Relaxed structures from a DFT study of Al(CH3CH(CH3)O)Cl2 adsorbed on Al-terminated Al3Ti(110)

They can include metastable forms and reference structures, such as a clean host or a free molecule. Learned potentials proposed many of the starting structures, and made any amorphous part.

A slab (Al67C3Cl2H7OTi18), relaxed in rev-vdW-DF2 with the first 48 atoms held:
98
Lattice="10.842 0 0 -2.7105 12.9145 0 0 0 27.5" pbc="T T F"
Al 1.355 2.152 6
Al 4.066 2.152 6
Al 6.776 2.152 6
Al 9.487 2.152 6
Al -1.355 6.457 6
Al 1.355 6.457 6
Al 4.066 6.457 6
Al 6.776 6.457 6
Al -1.355 10.762 6
Al 1.355 10.762 6
Al 4.066 10.762 6
Al 6.776 10.762 6
Al 0 0 7.355
Ti 2.711 0 7.355
Al 5.421 0 7.355
Ti 8.132 0 7.355
Ti 0 4.305 7.355
Al 2.71 4.305 7.355
Ti 5.421 4.305 7.355
Al 8.132 4.305 7.355
Al 0 8.61 7.355
Ti 2.711 8.61 7.355
Al 5.421 8.61 7.355
Ti 8.131 8.61 7.355
Al 1.355 2.152 8.71
Al 4.066 2.152 8.71
Al 6.776 2.152 8.71
Al 9.487 2.152 8.71
Al -1.355 6.457 8.71
Al 1.355 6.457 8.71
Al 4.066 6.457 8.71
Al 6.776 6.457 8.71
Al -1.355 10.762 8.71
Al 1.355 10.762 8.71
Al 4.066 10.762 8.71
Al 6.776 10.762 8.71
Ti 0 0 10.066
Al 2.711 0 10.066
Ti 5.421 0 10.066
Al 8.132 0 10.066
Al 0 4.305 10.066
Ti 2.71 4.305 10.066
Al 5.421 4.305 10.066
Ti 8.132 4.305 10.066
Ti 0 8.61 10.066
Al 2.711 8.61 10.066
Ti 5.421 8.61 10.066
Al 8.131 8.61 10.066
Al 6.773 2.148 11.408
Al 1.348 2.157 11.422
Al 4.062 2.154 11.383
Al 9.483 2.151 11.384
Al 1.349 6.452 11.443
Al 4.062 6.457 11.378
Al 6.774 6.461 11.404
Al 9.485 6.459 11.366
Al -1.351 10.763 11.412
Al 1.358 10.759 11.413
Al 4.069 10.761 11.412
Al 6.782 10.767 11.409
Ti 2.719 0.013 12.787
Ti 8.133 0.004 12.784
Ti -0.03 4.303 12.787
Ti 5.41 4.305 12.767
Ti 2.722 8.594 12.791
Ti 8.135 8.61 12.783
Al 2.695 4.312 12.946
Al 8.095 4.299 12.907
Al 0.007 0.036 12.999
Al 0.01 8.576 12.998
Al 5.433 8.627 12.961
Al 2.718 12.902 12.964
Al 4.093 2.146 14.02
Al 9.446 2.172 14.007
Al 9.439 6.438 13.975
Al 4.104 6.469 14.005
Al 6.771 2.16 14.065
Al 6.77 6.45 14.058
Al -1.345 10.773 14.065
Al 1.357 10.76 14.065
Al 4.068 10.759 14.068
Al 6.786 10.765 14.063
Al 1.38 2.165 14.169
Al 1.406 6.478 14.22
Al 0.029 4.39 15.528
O 1.116 5.834 15.961
Cl 1.304 2.658 16.519
H 1.584 8.399 16.702
H 3.57 6.776 16.855
Cl 9.238 4.544 16.962
H 3.272 5.07 17.317
C 1.494 6.317 17.295
H -0.028 7.861 17.266
C 1.055 7.764 17.433
C 2.983 6.113 17.513
H 0.925 5.688 18
H 1.287 8.138 18.441
H 3.247 6.357 18.553

A slab (Al67C3Cl2H7OTi18), relaxed in rev-vdW-DF2 with the first 48 atoms held:
98
Lattice="10.842 0 0 -2.7105 12.9145 0 0 0 27.5" pbc="T T F"
Al 1.355 2.152 6
Al 4.066 2.152 6
Al 6.776 2.152 6
Al 9.487 2.152 6
Al -1.355 6.457 6
Al 1.355 6.457 6
Al 4.066 6.457 6
Al 6.776 6.457 6
Al -1.355 10.762 6
Al 1.355 10.762 6
Al 4.066 10.762 6
Al 6.776 10.762 6
Al 0 0 7.355
Ti 2.711 0 7.355
Al 5.421 0 7.355
Ti 8.132 0 7.355
Ti 0 4.305 7.355
Al 2.71 4.305 7.355
Ti 5.421 4.305 7.355
Al 8.132 4.305 7.355
Al 0 8.61 7.355
Ti 2.711 8.61 7.355
Al 5.421 8.61 7.355
Ti 8.131 8.61 7.355
Al 1.355 2.152 8.71
Al 4.066 2.152 8.71
Al 6.776 2.152 8.71
Al 9.487 2.152 8.71
Al -1.355 6.457 8.71
Al 1.355 6.457 8.71
Al 4.066 6.457 8.71
Al 6.776 6.457 8.71
Al -1.355 10.762 8.71
Al 1.355 10.762 8.71
Al 4.066 10.762 8.71
Al 6.776 10.762 8.71
Ti 0 0 10.066
Al 2.711 0 10.066
Ti 5.421 0 10.066
Al 8.132 0 10.066
Al 0 4.305 10.066
Ti 2.71 4.305 10.066
Al 5.421 4.305 10.066
Ti 8.132 4.305 10.066
Ti 0 8.61 10.066
Al 2.711 8.61 10.066
Ti 5.421 8.61 10.066
Al 8.131 8.61 10.066
Al 1.363 2.148 11.422
Al 4.07 2.153 11.384
Al 6.78 2.157 11.408
Al 9.491 2.151 11.383
Al 1.351 6.456 11.412
Al 4.061 6.452 11.409
Al 6.773 6.459 11.412
Al 9.484 6.461 11.413
Al -1.349 10.767 11.443
Al 1.357 10.761 11.366
Al 4.068 10.758 11.404
Al 6.78 10.762 11.378
Ti 2.741 0.002 12.787
Ti 8.143 0 12.767
Ti -0.008 4.292 12.787
Ti 5.419 4.301 12.784
Ti 2.707 8.609 12.783
Ti 8.121 8.626 12.791
Al 5.458 0.006 12.907
Al -2.695 12.908 12.946
Al 2.703 4.269 12.999
Al 8.124 4.318 12.965
Al -0.01 8.644 12.998
Al 5.41 8.593 12.961
Al 4.107 2.133 14.007
Al 9.46 2.159 14.02
Al 1.404 10.781 13.975
Al 6.739 10.751 14.005
Al 6.782 2.145 14.065
Al 1.345 6.447 14.065
Al -1.357 6.46 14.066
Al 4.056 6.454 14.063
Al 6.775 6.46 14.068
Al 4.073 10.769 14.058
Al 1.331 2.14 14.169
Al -1.405 10.742 14.221
Al -0.026 12.83 15.527
O -1.115 11.387 15.961
Cl 1.405 1.646 16.518
H -1.519 8.815 16.709
H 7.295 10.393 16.85
Cl 1.606 12.675 16.961
H 0.077 9.396 17.275
C -1.484 10.9 17.297
H 7.552 12.105 17.316
C -1.008 9.465 17.439
C 7.864 11.069 17.511
H -0.931 11.545 18
H -1.232 9.088 18.448
H 7.603 10.818 18.55

A slab (Al67C3Cl2H7OTi18), relaxed in rev-vdW-DF2 with the first 48 atoms held:
98
Lattice="10.842 0 0 -2.7105 12.9145 0 0 0 27.5" pbc="T T F"
Al 1.355 2.152 6
Al 4.066 2.152 6
Al 6.776 2.152 6
Al 9.487 2.152 6
Al -1.355 6.457 6
Al 1.355 6.457 6
Al 4.066 6.457 6
Al 6.776 6.457 6
Al -1.355 10.762 6
Al 1.355 10.762 6
Al 4.066 10.762 6
Al 6.776 10.762 6
Al 0 0 7.355
Ti 2.711 0 7.355
Al 5.421 0 7.355
Ti 8.132 0 7.355
Ti 0 4.305 7.355
Al 2.71 4.305 7.355
Ti 5.421 4.305 7.355
Al 8.132 4.305 7.355
Al 0 8.61 7.355
Ti 2.711 8.61 7.355
Al 5.421 8.61 7.355
Ti 8.131 8.61 7.355
Al 1.355 2.152 8.71
Al 4.066 2.152 8.71
Al 6.776 2.152 8.71
Al 9.487 2.152 8.71
Al -1.355 6.457 8.71
Al 1.355 6.457 8.71
Al 4.066 6.457 8.71
Al 6.776 6.457 8.71
Al -1.355 10.762 8.71
Al 1.355 10.762 8.71
Al 4.066 10.762 8.71
Al 6.776 10.762 8.71
Ti 0 0 10.066
Al 2.711 0 10.066
Ti 5.421 0 10.066
Al 8.132 0 10.066
Al 0 4.305 10.066
Ti 2.71 4.305 10.066
Al 5.421 4.305 10.066
Ti 8.132 4.305 10.066
Ti 0 8.61 10.066
Al 2.711 8.61 10.066
Ti 5.421 8.61 10.066
Al 8.131 8.61 10.066
Al 4.06 2.147 11.434
Al 1.354 2.154 11.366
Al 6.772 2.152 11.388
Al 9.485 2.156 11.403
Al -1.351 6.462 11.408
Al 1.359 6.458 11.412
Al 4.068 6.454 11.414
Al 6.779 6.455 11.412
Al -1.359 10.762 11.385
Al 1.349 10.768 11.421
Al 4.062 10.763 11.382
Al 6.774 10.758 11.408
Ti 2.682 -0.001 12.794
Ti 8.12 -0.001 12.769
Ti 0.002 4.306 12.782
Ti 5.431 4.288 12.793
Ti 2.718 8.621 12.787
Ti 8.133 8.613 12.784
Al 5.408 0.002 12.941
Al 8.095 12.908 12.91
Al 2.718 4.272 12.99
Al 8.142 4.318 12.959
Al 0.006 8.645 13
Al 5.428 8.594 12.966
Al 1.301 2.132 13.974
Al 6.812 2.164 14.024
Al -1.396 10.786 14.011
Al 4.091 10.753 14.019
Al 9.478 2.146 14.058
Al -1.347 6.459 14.062
Al 1.364 6.467 14.065
Al 4.067 6.451 14.068
Al 6.778 6.452 14.068
Al 6.77 10.767 14.066
Al 4.109 2.164 14.183
Al 1.375 10.775 14.165
Al 2.774 0.114 15.558
O 3.856 1.582 15.947
Cl 1.31 11.251 16.504
H 3.07 4.04 16.612
H 5.226 2.822 16.842
Cl 1.115 0.206 16.966
C 4.285 2.322 17.143
C 3.237 3.373 17.473
H 2.283 2.896 17.741
H 5.322 0.618 17.996
C 4.564 1.361 18.281
H 3.575 3.988 18.32
H 3.647 0.835 18.586
H 4.941 1.923 19.148

A slab (Al67C3Cl2H7OTi18), relaxed in rev-vdW-DF2 with the first 48 atoms held:
98
Lattice="10.842 0 0 -2.7105 12.9145 0 0 0 27.5" pbc="T T F"
Al 1.355 2.152 6
Al 4.066 2.152 6
Al 6.776 2.152 6
Al 9.487 2.152 6
Al -1.355 6.457 6
Al 1.355 6.457 6
Al 4.066 6.457 6
Al 6.776 6.457 6
Al -1.355 10.762 6
Al 1.355 10.762 6
Al 4.066 10.762 6
Al 6.776 10.762 6
Al 0 0 7.355
Ti 2.711 0 7.355
Al 5.421 0 7.355
Ti 8.132 0 7.355
Ti 0 4.305 7.355
Al 2.71 4.305 7.355
Ti 5.421 4.305 7.355
Al 8.132 4.305 7.355
Al 0 8.61 7.355
Ti 2.711 8.61 7.355
Al 5.421 8.61 7.355
Ti 8.131 8.61 7.355
Al 1.355 2.152 8.71
Al 4.066 2.152 8.71
Al 6.776 2.152 8.71
Al 9.487 2.152 8.71
Al -1.355 6.457 8.71
Al 1.355 6.457 8.71
Al 4.066 6.457 8.71
Al 6.776 6.457 8.71
Al -1.355 10.762 8.71
Al 1.355 10.762 8.71
Al 4.066 10.762 8.71
Al 6.776 10.762 8.71
Ti 0 0 10.066
Al 2.711 0 10.066
Ti 5.421 0 10.066
Al 8.132 0 10.066
Al 0 4.305 10.066
Ti 2.71 4.305 10.066
Al 5.421 4.305 10.066
Ti 8.132 4.305 10.066
Ti 0 8.61 10.066
Al 2.711 8.61 10.066
Ti 5.421 8.61 10.066
Al 8.131 8.61 10.066
Al 6.772 2.148 11.409
Al 1.353 2.156 11.414
Al 4.062 2.151 11.412
Al 9.483 2.154 11.412
Al -1.352 6.457 11.388
Al 1.361 6.463 11.434
Al 4.067 6.456 11.366
Al 6.778 6.454 11.403
Al -1.352 10.761 11.382
Al 1.362 10.757 11.42
Al 4.069 10.763 11.385
Al 6.779 10.766 11.408
Ti -0.01 4.321 12.793
Ti 5.419 4.304 12.782
Ti 2.739 8.611 12.794
Ti 8.142 8.61 12.769
Ti -0.008 12.903 12.786
Ti 5.42 12.911 12.784
Al 0.013 8.608 12.942
Al 5.457 8.616 12.91
Al 10.835 0.016 12.966
Al 2.703 4.338 12.992
Al 8.121 4.292 12.959
Al 2.705 12.879 12.999
Al 9.45 6.445 14.024
Al 4.119 6.478 13.975
Al 4.106 10.739 14.011
Al -1.381 10.771 14.019
Al 4.057 2.143 14.065
Al 1.354 2.158 14.068
Al 6.768 2.151 14.062
Al 9.485 2.158 14.068
Al 6.784 6.464 14.058
Al 6.782 10.757 14.066
Al 1.312 6.446 14.183
Al 1.335 10.751 14.164
Al 2.644 8.5 15.558
O 1.562 7.032 15.946
Cl 1.399 10.28 16.503
H 2.373 4.588 16.633
H 0.2 5.781 16.839
Cl 4.302 8.41 16.968
C 1.132 6.294 17.143
C 2.189 5.258 17.488
H 3.135 5.748 17.762
H 0.064 7.988 17.976
H 1.852 4.643 18.336
C 0.831 7.26 18.272
H 1.739 7.803 18.577
H 0.459 6.699 19.142

A slab (Al67C3Cl2H7OTi18), relaxed in rev-vdW-DF2 with the first 48 atoms held:
98
Lattice="10.842 0 0 -2.7105 12.9145 0 0 0 27.5" pbc="T T F"
Al 1.355 2.152 6
Al 4.066 2.152 6
Al 6.776 2.152 6
Al 9.487 2.152 6
Al -1.355 6.457 6
Al 1.355 6.457 6
Al 4.066 6.457 6
Al 6.776 6.457 6
Al -1.355 10.762 6
Al 1.355 10.762 6
Al 4.066 10.762 6
Al 6.776 10.762 6
Al 0 0 7.355
Ti 2.711 0 7.355
Al 5.421 0 7.355
Ti 8.132 0 7.355
Ti 0 4.305 7.355
Al 2.71 4.305 7.355
Ti 5.421 4.305 7.355
Al 8.132 4.305 7.355
Al 0 8.61 7.355
Ti 2.711 8.61 7.355
Al 5.421 8.61 7.355
Ti 8.131 8.61 7.355
Al 1.355 2.152 8.71
Al 4.066 2.152 8.71
Al 6.776 2.152 8.71
Al 9.487 2.152 8.71
Al -1.355 6.457 8.71
Al 1.355 6.457 8.71
Al 4.066 6.457 8.71
Al 6.776 6.457 8.71
Al -1.355 10.762 8.71
Al 1.355 10.762 8.71
Al 4.066 10.762 8.71
Al 6.776 10.762 8.71
Ti 0 0 10.066
Al 2.711 0 10.066
Ti 5.421 0 10.066
Al 8.132 0 10.066
Al 0 4.305 10.066
Ti 2.71 4.305 10.066
Al 5.421 4.305 10.066
Ti 8.132 4.305 10.066
Ti 0 8.61 10.066
Al 2.711 8.61 10.066
Ti 5.421 8.61 10.066
Al 8.131 8.61 10.066
Al 1.357 2.149 11.412
Al 4.069 2.15 11.411
Al 6.781 2.156 11.409
Al 9.49 2.154 11.413
Al 1.352 6.456 11.387
Al 4.064 6.454 11.406
Al 6.775 6.456 11.368
Al 9.481 6.463 11.432
Al -1.362 10.757 11.423
Al 1.351 10.76 11.384
Al 4.063 10.767 11.406
Al 6.773 10.763 11.383
Ti 8.133 0.001 12.785
Ti 0.009 4.317 12.793
Ti 5.423 4.308 12.781
Ti 2.7 8.612 12.769
Ti 8.104 8.609 12.794
Ti 0.009 12.898 12.786
Al -0.012 8.611 12.941
Al 5.385 8.614 12.91
Al 5.429 0.014 12.963
Al 2.719 4.29 12.963
Al 8.139 4.341 12.987
Al -2.704 12.882 13.002
Al 1.393 6.445 14.023
Al 6.721 6.477 13.977
Al 6.739 10.738 14.008
Al 1.382 10.77 14.02
Al 1.358 2.145 14.067
Al 4.067 2.148 14.067
Al 6.785 2.156 14.063
Al 9.497 2.162 14.066
Al 4.057 6.463 14.061
Al 4.062 10.756 14.063
Al -1.31 6.448 14.179
Al -1.335 10.752 14.168
Al 8.199 8.495 15.557
O 9.281 7.027 15.944
Cl -1.392 10.269 16.506
H 8.459 4.58 16.615
H -0.208 5.767 16.837
Cl 6.54 8.409 16.967
C -1.14 6.281 17.14
C 8.639 5.247 17.474
H 7.693 5.738 17.743
H -0.073 7.969 17.986
H 8.969 4.628 18.322
C -0.843 7.24 18.275
H 9.092 7.782 18.58
H -0.474 6.674 19.143
